Relaxed structures from a DFT study of TiI4 adsorbed on Si-terminated C54-TiSi2(111) precovered with 17.6 Ti per nm²

They can include metastable forms and reference structures, such as a clean host or a free molecule. Learned potentials proposed many of the starting structures, and made any amorphous part.

A slab (I4Si48Ti49, net moment 1.2 μB), relaxed in rev-vdW-DF2 with the first 30 atoms held:
101
Lattice="11.8869 0 0 -3.2621 11.4608 0 0 0 25" pbc="T T F"
Si 0.07 2.651 6
Si 6.014 2.651 6
Si 2.945 6.471 6
Si 8.889 6.471 6
Si -0.123 10.292 6
Si 5.82 10.292 6
Si 3.042 1.896 6.934
Si 8.986 1.896 6.934
Si -0.026 5.716 6.934
Si 5.917 5.716 6.934
Si 2.849 9.536 6.934
Si 8.792 9.536 6.934
Ti 5.072 0.384 7.256
Ti 11.016 0.384 7.256
Ti 2.004 4.204 7.256
Ti 7.947 4.204 7.256
Ti -1.065 8.024 7.256
Ti 4.879 8.024 7.256
Ti -0.968 3.448 8.19
Ti 4.975 3.448 8.19
Ti 1.907 7.269 8.19
Ti 7.85 7.269 8.19
Ti -1.162 11.089 8.19
Ti 4.782 11.089 8.19
Si 1.062 1.936 8.512
Si 7.005 1.936 8.512
Si 3.937 5.757 8.512
Si 9.88 5.757 8.512
Si 0.868 9.577 8.512
Si 6.812 9.577 8.512
Si 4.026 1.166 9.432
Si 9.96 1.167 9.439
Si 0.957 4.997 9.425
Si 6.897 4.992 9.428
Si -2.114 8.817 9.435
Si 3.834 8.818 9.433
Si 2.956 3.407 9.702
Si 8.891 3.41 9.714
Si -0.113 7.244 9.718
Si 5.824 7.238 9.711
Si 2.774 11.065 9.724
Si 8.703 11.066 9.733
Si -0.079 2.7 10.74
Si 5.874 2.689 10.736
Si 2.805 6.533 10.713
Si 8.739 6.524 10.728
Si -0.282 10.332 10.737
Si 5.663 10.343 10.727
Ti 1.971 1.203 11.014
Ti -1.106 5.027 10.986
Ti 4.841 5.022 10.994
Ti 7.713 8.849 11.005
Ti 1.785 8.857 11.014
Ti 7.93 1.21 11.052
Ti 1.882 4.204 11.821
Ti 10.86 0.35 11.884
Ti 4.936 0.352 11.854
Ti 7.799 4.181 11.853
Ti -1.21 8.008 11.861
Ti 4.752 8.018 11.854
Si 3.991 2.685 12.324
Si 6.865 6.518 12.325
Si 0.959 6.559 12.337
Si 9.91 2.691 12.352
Si -2.152 10.377 12.404
Si 3.879 10.391 12.423
Si 0.698 2.036 13.246
Si 6.609 2.038 13.323
Si 3.544 5.912 13.263
Si 9.477 5.882 13.279
Si 0.474 9.677 13.266
Si 6.426 9.74 13.352
Ti -0.27 4.488 13.518
Ti 2.795 0.63 13.629
Ti 5.649 4.46 13.588
Ti 2.635 8.321 13.629
Ti 8.536 8.294 13.565
Ti 8.794 0.671 13.852
Ti 2.563 3.579 14.269
Ti 8.511 3.576 14.336
Ti -0.468 7.363 14.324
Ti 5.473 7.383 14.301
Ti 2.33 11.195 14.319
Ti 8.289 11.224 14.492
Ti 4.57 2.189 14.93
Ti 10.725 2.349 14.901
Ti 1.575 6.009 14.926
Ti 7.519 6.005 14.925
Ti -1.444 9.784 14.944
Ti 4.467 9.88 15.051
Ti 10.297 5.147 15.712
Ti 4.335 5.194 15.667
Ti 1.284 9.023 15.699
Ti 7.176 1.432 15.833
Ti 1.415 1.536 15.786
Ti 7.256 8.921 15.765
Ti 9.759 0.583 16.689
I -2.81 10.627 17.353
I -0.483 2.913 17.61
I 5.37 9.565 17.737
I 7.734 1.79 18.481

A slab (I4Si48Ti49, net moment 1.2 μB), relaxed in rev-vdW-DF2 with the first 30 atoms held:
101
Lattice="11.8869 0 0 -3.2621 11.4608 0 0 0 25" pbc="T T F"
Si 0.07 2.651 6
Si 6.014 2.651 6
Si 2.945 6.471 6
Si 8.889 6.471 6
Si -0.123 10.292 6
Si 5.82 10.292 6
Si 3.042 1.896 6.934
Si 8.986 1.896 6.934
Si -0.026 5.716 6.934
Si 5.917 5.716 6.934
Si 2.849 9.536 6.934
Si 8.792 9.536 6.934
Ti 5.072 0.384 7.256
Ti 11.016 0.384 7.256
Ti 2.004 4.204 7.256
Ti 7.947 4.204 7.256
Ti -1.065 8.024 7.256
Ti 4.879 8.024 7.256
Ti -0.968 3.448 8.19
Ti 4.975 3.448 8.19
Ti 1.907 7.269 8.19
Ti 7.85 7.269 8.19
Ti -1.162 11.089 8.19
Ti 4.782 11.089 8.19
Si 1.062 1.936 8.512
Si 7.005 1.936 8.512
Si 3.937 5.757 8.512
Si 9.88 5.757 8.512
Si 0.868 9.577 8.512
Si 6.812 9.577 8.512
Si 4.026 1.177 9.425
Si 9.965 1.172 9.427
Si 0.955 4.997 9.434
Si 6.903 4.997 9.433
Si -2.12 8.808 9.439
Si 3.833 8.807 9.432
Si 2.955 3.424 9.717
Si 8.892 3.418 9.71
Si -0.116 7.245 9.733
Si 5.842 7.245 9.723
Si 2.762 11.047 9.702
Si 8.698 11.051 9.713
Si -0.08 2.704 10.728
Si 5.874 2.712 10.713
Si 2.786 6.512 10.737
Si 8.731 6.523 10.726
Si -0.273 10.34 10.74
Si 5.679 10.329 10.736
Ti 1.963 1.206 10.986
Ti 7.91 1.202 10.993
Ti -1.106 5.029 11.004
Ti 4.854 5.037 11.014
Ti 1.777 8.843 11.014
Ti 7.736 8.851 11.051
Ti 4.95 0.383 11.822
Ti 10.867 0.359 11.853
Ti 1.858 4.187 11.861
Ti 7.821 4.197 11.854
Ti -1.221 7.99 11.883
Ti 4.742 7.991 11.854
Si 4.027 2.739 12.336
Si 9.933 2.697 12.324
Si 3.797 10.325 12.324
Si 0.915 6.555 12.404
Si 6.947 6.57 12.423
Si -2.17 10.332 12.351
Si 0.503 9.676 13.246
Si 0.658 2.06 13.277
Si 6.613 2.091 13.263
Si 3.542 5.855 13.266
Si 6.413 9.678 13.321
Si 9.493 5.92 13.353
Ti 2.797 0.667 13.518
Ti 8.716 0.638 13.588
Ti -0.284 4.473 13.563
Ti 5.704 4.5 13.629
Ti 2.599 8.269 13.627
Ti 8.598 8.312 13.846
Ti 2.598 3.541 14.324
Ti 8.541 3.562 14.301
Ti 5.398 7.374 14.319
Ti 2.368 11.218 14.269
Ti 8.318 11.216 14.336
Ti -0.533 7.402 14.492
Ti 4.643 2.188 14.924
Ti 10.588 2.184 14.925
Ti 1.622 5.962 14.944
Ti 4.374 9.828 14.929
Ti -1.357 9.988 14.901
Ti 7.534 6.061 15.051
Ti 1.478 1.324 15.711
Ti 7.403 1.374 15.667
Ti 4.351 5.199 15.699
Ti 10.326 5.098 15.766
Ti 6.981 9.074 15.831
Ti 1.222 9.173 15.785
Ti -2.326 8.219 16.686
I 0.256 6.806 17.353
I -0.677 10.546 17.61
I 8.437 5.738 17.737
I 7.537 9.421 18.481

A slab (I4Si48Ti49, net moment 2.6 μB), relaxed in rev-vdW-DF2 with the first 30 atoms held:
101
Lattice="11.8869 0 0 -3.2621 11.4608 0 0 0 25" pbc="T T F"
Si 0.07 2.651 6
Si 6.014 2.651 6
Si 2.945 6.471 6
Si 8.889 6.471 6
Si -0.123 10.292 6
Si 5.82 10.292 6
Si 3.042 1.896 6.934
Si 8.986 1.896 6.934
Si -0.026 5.716 6.934
Si 5.917 5.716 6.934
Si 2.849 9.536 6.934
Si 8.792 9.536 6.934
Ti 5.072 0.384 7.256
Ti 11.016 0.384 7.256
Ti 2.004 4.204 7.256
Ti 7.947 4.204 7.256
Ti -1.065 8.024 7.256
Ti 4.879 8.024 7.256
Ti -0.968 3.448 8.19
Ti 4.975 3.448 8.19
Ti 1.907 7.269 8.19
Ti 7.85 7.269 8.19
Ti -1.162 11.089 8.19
Ti 4.782 11.089 8.19
Si 1.062 1.936 8.512
Si 7.005 1.936 8.512
Si 3.937 5.757 8.512
Si 9.88 5.757 8.512
Si 0.868 9.577 8.512
Si 6.812 9.577 8.512
Si 4.024 1.173 9.435
Si 9.956 1.175 9.428
Si 0.957 4.994 9.432
Si 6.894 4.994 9.428
Si -2.114 8.812 9.432
Si 3.833 8.82 9.432
Si 2.953 3.412 9.716
Si 8.889 3.417 9.716
Si -0.11 7.242 9.715
Si 5.825 7.242 9.714
Si 2.769 11.068 9.727
Si 8.705 11.06 9.71
Si -0.083 2.705 10.736
Si 5.867 2.692 10.747
Si 2.798 6.528 10.716
Si 8.734 6.53 10.733
Si -0.263 10.34 10.721
Si 5.652 10.343 10.721
Ti 1.962 1.204 11.017
Ti 7.925 1.217 11.049
Ti -1.108 5.032 10.997
Ti 4.839 5.029 10.998
Ti 1.786 8.857 11.021
Ti 7.711 8.86 11.001
Ti 10.857 0.354 11.833
Ti 4.936 0.362 11.863
Ti 1.873 4.193 11.853
Ti 7.796 4.186 11.856
Ti -1.195 7.996 11.852
Ti 4.74 8.018 11.855
Si 3.982 2.693 12.347
Si 6.857 6.524 12.326
Si 0.957 6.556 12.349
Si -2.107 10.349 12.333
Si 9.923 2.699 12.367
Si 3.867 10.381 12.419
Si 0.676 2.108 13.287
Si 6.617 2.05 13.336
Si 3.519 5.918 13.272
Si 9.463 5.911 13.294
Si 0.46 9.717 13.29
Si 6.401 9.722 13.373
Ti 8.531 8.308 13.549
Ti 2.771 0.662 13.628
Ti -0.296 4.531 13.553
Ti 5.624 4.463 13.581
Ti 2.607 8.329 13.648
Ti 8.797 0.681 13.82
Ti 8.326 11.23 14.248
Ti 2.592 3.588 14.335
Ti 8.502 3.615 14.326
Ti -0.47 7.408 14.334
Ti 5.45 7.391 14.281
Ti 2.37 11.219 14.328
Ti 1.564 6.029 14.948
Ti 7.49 6.033 14.924
Ti 4.61 2.196 14.964
Ti 10.675 2.38 14.97
Ti -1.507 9.845 14.976
Ti 4.48 9.863 15.059
Ti 4.34 5.237 15.674
Ti 1.262 9.07 15.714
Ti 7.327 1.34 15.801
Ti 1.341 1.368 15.798
Ti 10.21 5.263 15.76
Ti 7.359 8.907 15.836
Ti 10.186 0.233 16.409
I 8.244 6.466 17.595
I -2.477 10.385 17.641
I -0.606 2.635 17.718
I 5.286 9.824 17.797

A slab (I4Si48Ti49, net moment 2.5 μB), relaxed in rev-vdW-DF2 with the first 30 atoms held:
101
Lattice="11.8869 0 0 -3.2621 11.4608 0 0 0 25" pbc="T T F"
Si 0.07 2.651 6
Si 6.014 2.651 6
Si 2.945 6.471 6
Si 8.889 6.471 6
Si -0.123 10.292 6
Si 5.82 10.292 6
Si 3.042 1.896 6.934
Si 8.986 1.896 6.934
Si -0.026 5.716 6.934
Si 5.917 5.716 6.934
Si 2.849 9.536 6.934
Si 8.792 9.536 6.934
Ti 5.072 0.384 7.256
Ti 11.016 0.384 7.256
Ti 2.004 4.204 7.256
Ti 7.947 4.204 7.256
Ti -1.065 8.024 7.256
Ti 4.879 8.024 7.256
Ti -0.968 3.448 8.19
Ti 4.975 3.448 8.19
Ti 1.907 7.269 8.19
Ti 7.85 7.269 8.19
Ti -1.162 11.089 8.19
Ti 4.782 11.089 8.19
Si 1.062 1.936 8.512
Si 7.005 1.936 8.512
Si 3.937 5.757 8.512
Si 9.88 5.757 8.512
Si 0.868 9.577 8.512
Si 6.812 9.577 8.512
Si 4.021 1.171 9.433
Si 9.97 1.172 9.43
Si 0.955 4.995 9.434
Si 6.9 4.996 9.43
Si -2.115 8.81 9.43
Si 3.826 8.816 9.433
Si 2.952 3.418 9.717
Si 8.902 3.417 9.711
Si -0.112 7.242 9.718
Si 5.829 7.24 9.72
Si 2.759 11.059 9.723
Si 8.707 11.054 9.712
Si -0.075 2.711 10.724
Si 5.86 2.697 10.725
Si 2.795 6.527 10.725
Si 8.734 6.514 10.737
Si -0.27 10.335 10.739
Si 5.67 10.35 10.736
Ti 1.965 1.203 11.006
Ti 7.911 1.215 11.003
Ti -1.099 5.038 11.017
Ti 4.845 5.032 11.008
Ti 7.721 8.843 11.015
Ti 1.779 8.852 11.018
Ti 10.896 0.379 11.842
Ti 7.806 4.178 11.841
Ti 4.92 0.357 11.865
Ti 1.867 4.191 11.859
Ti -1.207 7.993 11.856
Ti 4.734 8.019 11.855
Si 3.988 2.7 12.331
Si 9.955 2.722 12.343
Si -2.129 10.329 12.346
Si 0.959 6.544 12.372
Si 6.906 6.531 12.388
Si 3.788 10.389 12.381
Si 6.471 9.723 13.236
Si 6.604 2.036 13.277
Si 0.663 2.1 13.281
Si 3.542 5.896 13.303
Si 9.434 5.882 13.323
Si 0.489 9.689 13.337
Ti 2.786 0.654 13.611
Ti 8.77 0.668 13.596
Ti -0.292 4.49 13.628
Ti 5.659 4.47 13.57
Ti 2.646 8.303 13.668
Ti 8.563 8.296 13.658
Ti 2.586 3.574 14.308
Ti 8.505 3.572 14.299
Ti -0.507 7.369 14.316
Ti 5.439 7.406 14.341
Ti 8.374 11.238 14.297
Ti 2.326 11.225 14.435
Ti 4.649 2.216 14.921
Ti 4.559 9.91 14.898
Ti 10.574 2.207 14.955
Ti 1.583 6.017 14.975
Ti -1.479 9.823 14.978
Ti 7.431 6.016 15.093
Ti 1.475 1.42 15.687
Ti 7.407 1.415 15.719
Ti 10.235 5.208 15.705
Ti 4.379 5.229 15.769
Ti 1.279 8.857 15.796
Ti 7.1 9.165 15.756
Ti 4.882 7.927 16.892
I 3.151 10.544 17.318
I 2.414 6.634 17.652
I 6.342 5.497 17.762
I 6.868 9.272 18.504
